Relaxed crystal structures

Al4As2Se3 (R-3m), relaxed in r2SCAN+rVV10:
{"group": "R-3m", "cell": {"a": 3.823, "c": 47.609}, "sites": [["Al", "6c", 0, 0, 0.2961], ["Al", "6c", 0, 0, 0.4423], ["As", "6c", 0, 0, 0.3926], ["Se", "3a", 0, 0, 0], ["Se", "6c", 0, 0, 0.1318]]}

Al4As2Se3 (Imm2), relaxed in r2SCAN+rVV10:
{"group": "Imm2", "cell": {"a": 3.92, "b": 19.589, "c": 5.622}, "sites": [["Se", "2b", 0, 0.5, 0.748], ["Al", "4d", 0, 0.5946, -0.0039], ["Se", "4d", 0, 0.095, 0.7599], ["Al", "4d", 0, 0.1995, 0.9887], ["As", "4d", 0, 0.6972, 0.7449]]}

Al4As2Se3 (Cmc21), relaxed in r2SCAN+rVV10:
{"group": "Cmc2_1", "cell": {"a": 19.579, "b": 6.845, "c": 6.47}, "sites": [["Se", "4a", 0, 0.3267, 0.375], ["Al", "8b", 0.0947, 0.1639, 0.5065], ["Se", "8b", 0.0956, 0.1721, 0.8845], ["Al", "8b", 0.1996, 0.3288, -0.0009], ["As", "8b", 0.1967, 0.3329, 0.3779]]}

Al4As2Se3 (Cc), relaxed in r2SCAN+rVV10:
{"group": "Cc", "cell": {"a": 6.815, "b": 19.692, "c": 6.787, "beta": 108.93}, "sites": [["Al", "4a", -0.0176, 0.1465, -0.0008], ["Al", "4a", -0.0106, 0.2496, 0.5031], ["Al", "4a", 0, 0.3525, 0], ["Al", "4a", 0.0263, 0.4499, 0.4992], ["Se", "4a", 0.3681, 0.0468, 0.6191], ["As", "4a", 0.3655, 0.1467, 0.1192], ["As", "4a", 0.3676, 0.2484, 0.6236], ["Se", "4a", 0.3763, 0.3556, 0.118], ["Se", "4a", 0.3849, 0.4521, 0.6316]]}

Al4As2Se3 (Cc), relaxed in r2SCAN+rVV10:
{"group": "Cc", "cell": {"a": 19.63, "b": 6.824, "c": 7.514, "beta": 121.13}, "sites": [["Al", "4a", 0.1, 0.6043, 0], ["Al", "4a", 0.1928, 0.0692, 0.0041], ["Al", "4a", 0.2979, 0.5765, 0.0089], ["Al", "4a", 0.3993, 0.0805, -0.0014], ["Se", "4a", 0.0687, 0.0811, 0.3662], ["As", "4a", 0.1723, 0.5922, 0.3805], ["As", "4a", 0.2754, 0.0872, 0.3854], ["Se", "4a", 0.3809, 0.5761, 0.3916], ["Se", "4a", 0.4767, 0.0885, 0.378]]}

Al4As2Se3 (P21), relaxed in r2SCAN+rVV10:
{"group": "P2_1", "cell": {"a": 6.823, "b": 6.459, "c": 10.355, "beta": 108.53}, "sites": [["Al", "2a", 0.74, -0.0037, 0.2964], ["Al", "2a", 0.3255, -0.0064, 0.5002], ["Al", "2a", 0.9187, 0.0017, 0.7084], ["Al", "2a", 0.5443, 0, 0.8985], ["Se", "2a", 0.1332, 0.3772, 0.0943], ["As", "2a", 0.7437, 0.3755, 0.2944], ["As", "2a", 0.3356, 0.3732, 0.5022], ["Se", "2a", 0.9259, 0.3813, 0.7107], ["Se", "2a", 0.5369, 0.3807, 0.9008]]}

Al4As2Se3 (C2), relaxed in r2SCAN+rVV10:
{"group": "C2", "cell": {"a": 19.969, "b": 5.54, "c": 7.885, "beta": 99.89}, "sites": [["Al", "2a", 0, -0.019, 0], ["Al", "2b", 0, 0, 0.5], ["Al", "4c", 0.1046, 0.4883, 0.7955], ["Al", "4c", 0.102, 0.5025, 0.294], ["Al", "4c", 0.1996, 0.0345, 0.604], ["As", "4c", -0.0008, 0.2485, 0.7536], ["As", "4c", 0.1025, 0.7566, 0.5456], ["Se", "4c", 0.1063, 0.7573, 0.0453], ["Se", "4c", 0.2028, 0.254, 0.8566], ["Se", "4c", 0.2036, 0.2556, 0.3364]]}

Al4As2Se3 (P42/mcm), relaxed in r2SCAN+rVV10:
{"group": "P4_2/mcm", "cell": {"a": 5.58, "c": 28.131}, "sites": [["Se", "4i", 0.2392, 0.2392, 0], ["Al", "4g", 0, 0, 0.0488], ["Se", "8o", 0.2605, 0.2605, 0.4023], ["Al", "8k", 0, 0.5, 0.1482], ["As", "8o", 0.2506, 0.2506, 0.199], ["Al", "2b", 0, 0, 0.25], ["Al", "2d", 0.5, 0.5, 0.25]]}

Al4As2Se3 (I41/amd), relaxed in r2SCAN+rVV10:
{"group": "I4_1/amd", "origin": 1, "cell": {"a": 7.849, "c": 56.296}, "sites": [["Al", "4a", 0, 0, 0], ["Al", "4b", 0, 0, 0.5], ["Al", "8e", 0, 0, 0.2496], ["Al", "32i", 0.2504, 0.2475, 0.0511], ["Al", "8e", 0, 0, 0.1009], ["Al", "8e", 0, 0, 0.351], ["As", "16h", 0, 0.2508, 0.9747], ["As", "16h", 0, 0.7508, 0.4741], ["Se", "16h", 0, 0.2606, 0.0764], ["Se", "16h", 0, 0.7608, 0.5765], ["Se", "16h", 0, 0.2498, 0.8763]]}

Al4As2Se3 (Pc), relaxed in r2SCAN+rVV10:
{"group": "Pn", "cell": {"a": 6.827, "b": 39.374, "c": 6.796, "beta": 108.98}, "sites": [["Al", "2a", -0.0002, 0.8519, -0.0007], ["Al", "2a", 0.0325, 0.9012, 0.5028], ["Al", "2a", 0.032, 0.9518, 0.0026], ["Al", "2a", -0.0001, 0.001, 0.4991], ["Al", "2a", 0, 0.1461, 0], ["Al", "2a", 0.0324, 0.1955, 0.5019], ["Al", "2a", 0.0369, 0.2457, 0.0048], ["Al", "2a", 0.0102, 0.2945, 0.5032], ["Al", "2a", 0.0012, 0.3458, 0.0079], ["Al", "2a", -0.001, 0.3967, 0.5065], ["Al", "2a", 0, 0.4487, 0.007], ["Al", "2a", -0.0002, 0.4997, 0.507], ["Al", "2a", -0.0003, 0.5516, 0.007], ["Al", "2a", -0.0001, 0.6027, 0.5082], ["Al", "2a", -0.0012, 0.6544, 0.0069], ["Al", "2a", -0.0061, 0.7065, 0.5048], ["Se", "2a", 0.3792, 0.7558, 0.1239], ["Se", "2a", 0.378, 0.8027, 0.6224], ["Se", "2a", 0.3815, 0.8537, 0.1183], ["Se", "2a", 0.3915, 0.9016, 0.6367], ["Se", "2a", 0.3911, 0.9514, 0.1366], ["Se", "2a", 0.3816, -0.0012, 0.6176], ["Se", "2a", 0.3782, 0.0503, 0.1221], ["Se", "2a", 0.3784, 0.0968, 0.6224], ["Se", "2a", 0.3817, 0.1481, 0.1179], ["Se", "2a", 0.3914, 0.1957, 0.6375], ["Se", "2a", 0.395, 0.2442, 0.1354], ["Se", "2a", 0.386, 0.2931, 0.6236], ["As", "2a", 0.3777, 0.3457, 0.1291], ["As", "2a", 0.3761, 0.3969, 0.6302], ["As", "2a", 0.3763, 0.4489, 0.1296], ["As", "2a", 0.3762, 0.4999, 0.6295], ["As", "2a", 0.3762, 0.5518, 0.1295], ["As", "2a", 0.3763, 0.6027, 0.6289], ["As", "2a", 0.3767, 0.6552, 0.1291], ["As", "2a", 0.3759, 0.706, 0.6232]]}

Al4As2Se3 (P1), relaxed in r2SCAN+rVV10:
{"group": "P1", "cell": {"a": 6.799, "b": 6.851, "c": 10.409, "alpha": 109.54, "beta": 102.38, "gamma": 99.45}, "sites": [["Al", "1a", 0, 0.4, 0.8], ["Al", "1a", 0.5068, 0.6285, 0.718], ["Al", "1a", 0.0081, 0.8439, 0.6173], ["Al", "1a", 0.5055, 0.0294, 0.5075], ["Al", "1a", 0.0016, 0.2322, 0.4035], ["Al", "1a", 0.5001, 0.4294, 0.3077], ["Al", "1a", 0.001, 0.6213, 0.2052], ["Al", "1a", 0.4988, 0.8074, 0.0932], ["Se", "1a", 0.1199, 0.3103, 0.2155], ["Se", "1a", 0.6212, 0.5016, 0.1204], ["Se", "1a", 0.1178, 0.7168, 0.0258], ["Se", "1a", 0.6371, 0.9182, 0.9368], ["Se", "1a", 0.1326, 0.127, 0.8392], ["Se", "1a", 0.6211, 0.3175, 0.7397], ["As", "1a", 0.1265, 0.53, 0.6331], ["As", "1a", 0.6274, 0.7274, 0.5362], ["As", "1a", 0.1259, 0.929, 0.4291], ["As", "1a", 0.6202, 0.1187, 0.322]]}

Al4As2Se3 (Fdd2), relaxed in r2SCAN+rVV10:
{"group": "Fdd2", "cell": {"a": 7.91, "b": 39.342, "c": 11.059}, "sites": [["As", "8a", 0, 0, 0.8758], ["As", "8a", 0, 0, 0.375], ["Al", "16b", 0.7483, 0, 0.0043], ["Al", "16b", -0.0047, 0.0524, 0.2563], ["Al", "16b", 0.5045, 0.0508, 0.2471], ["Se", "16b", 0.7523, 0.0527, 0.1183], ["As", "16b", 0.2468, 0.0519, 0.1244], ["Al", "16b", 0.2672, 0.1003, -0.0159], ["Se", "16b", -0.0023, 0.1011, 0.8736], ["Se", "16b", 0.5119, 0.102, 0.8699]]}

Al4As2Se3 (Cc), relaxed in r2SCAN+rVV10:
{"group": "Cc", "cell": {"a": 7.909, "b": 39.383, "c": 6.786, "beta": 125.39}, "sites": [["Al", "4a", 0.0174, 0.0263, 0.52], ["Al", "4a", 0.0155, 0.172, 0.0172], ["Al", "4a", 0.0121, 0.2247, 0.5151], ["Al", "4a", 0.0086, 0.2758, 0.0143], ["Al", "4a", 0, 0.3269, 0.5], ["Al", "4a", -0.028, 0.376, -0.0268], ["Al", "4a", -0.0257, 0.4259, 0.4747], ["Al", "4a", -0.0023, 0.4747, 0], ["As", "4a", 0.6331, 0.0254, 0.2537], ["Se", "4a", 0.6317, 0.0756, 0.7519], ["Se", "4a", 0.631, 0.1228, 0.2519], ["As", "4a", 0.6334, 0.1722, 0.7534], ["As", "4a", 0.6333, 0.2235, 0.2594], ["As", "4a", 0.6318, 0.2758, 0.7568], ["Se", "4a", 0.6237, 0.3279, 0.2437], ["Se", "4a", 0.6136, 0.3774, 0.7462], ["Se", "4a", 0.6154, 0.4244, 0.2485], ["Se", "4a", 0.6219, 0.4729, 0.7432]]}

Al4As2Se3 (Cc), relaxed in r2SCAN:
{"group": "Cc", "cell": {"a": 6.849, "b": 19.802, "c": 6.814, "beta": 108.93}, "sites": [["Al", "4a", -0.0176, 0.1473, -0.0008], ["Al", "4a", -0.0107, 0.2503, 0.5025], ["Al", "4a", -0.0004, 0.3523, -0.0009], ["Al", "4a", 0.0264, 0.4495, 0.4984], ["Se", "4a", 0.3721, 0.0468, 0.6188], ["As", "4a", 0.3651, 0.1465, 0.1187], ["As", "4a", 0.3669, 0.248, 0.6235], ["Se", "4a", 0.3749, 0.354, 0.1187], ["Se", "4a", 0.3834, 0.4508, 0.6296]]}

Al4As2Se3 (Pnma), relaxed in r2SCAN+rVV10:
{"group": "Pnma", "cell": {"a": 38.358, "b": 3.818, "c": 5.689}, "sites": [["Al", "4c", 0.0251, 0.25, 0.1765], ["Se", "4c", 0.0182, 0.25, 0.7496], ["Se", "4c", 0.0686, 0.75, 0.2635], ["Al", "4c", 0.1183, 0.75, 0.0234], ["Se", "4c", 0.1172, 0.25, 0.7579], ["As", "4c", 0.1705, 0.75, 0.2737], ["Al", "4c", 0.1711, 0.25, 0.5341], ["As", "4c", 0.2235, 0.25, 0.7768], ["Al", "4c", 0.2237, 0.75, 0.0371]]}

Al2Se3 (Pnma), relaxed in r2SCAN+rVV10:
{"group": "Pnma", "cell": {"a": 22.28, "b": 3.678, "c": 5.671}, "sites": [["Al", "4c", 0.0434, 0.25, 0.1764], ["Se", "4c", 0.0318, 0.25, 0.7483], ["Se", "4c", 0.1191, 0.75, 0.27], ["Al", "4c", 0.204, 0.75, 0.0279], ["Se", "4c", 0.2026, 0.25, 0.754]]}

Al4As2Se3 (Cm), relaxed in r2SCAN+rVV10:
{"group": "Cm", "cell": {"a": 6.784, "b": 19.685, "c": 6.816, "beta": 108.91}, "sites": [["Al", "2a", 0.503, 0, 0.99], ["Al", "4b", 0.0025, 0.1049, 0.9866], ["Al", "2a", 0.005, 0, 0.4948], ["Al", "4b", 0.4991, 0.1016, 0.5021], ["Al", "4b", -0.0001, 0.2007, 0.5301], ["As", "2a", 0.6245, 0, 0.3699], ["As", "4b", 0.1187, 0.1041, 0.3689], ["Se", "4b", 0.6195, 0.2022, 0.3711], ["As", "2a", 0.1244, 0, 0.8717], ["Se", "4b", 0.62, 0.1047, 0.8787], ["Se", "4b", 0.1316, 0.204, 0.8883]]}
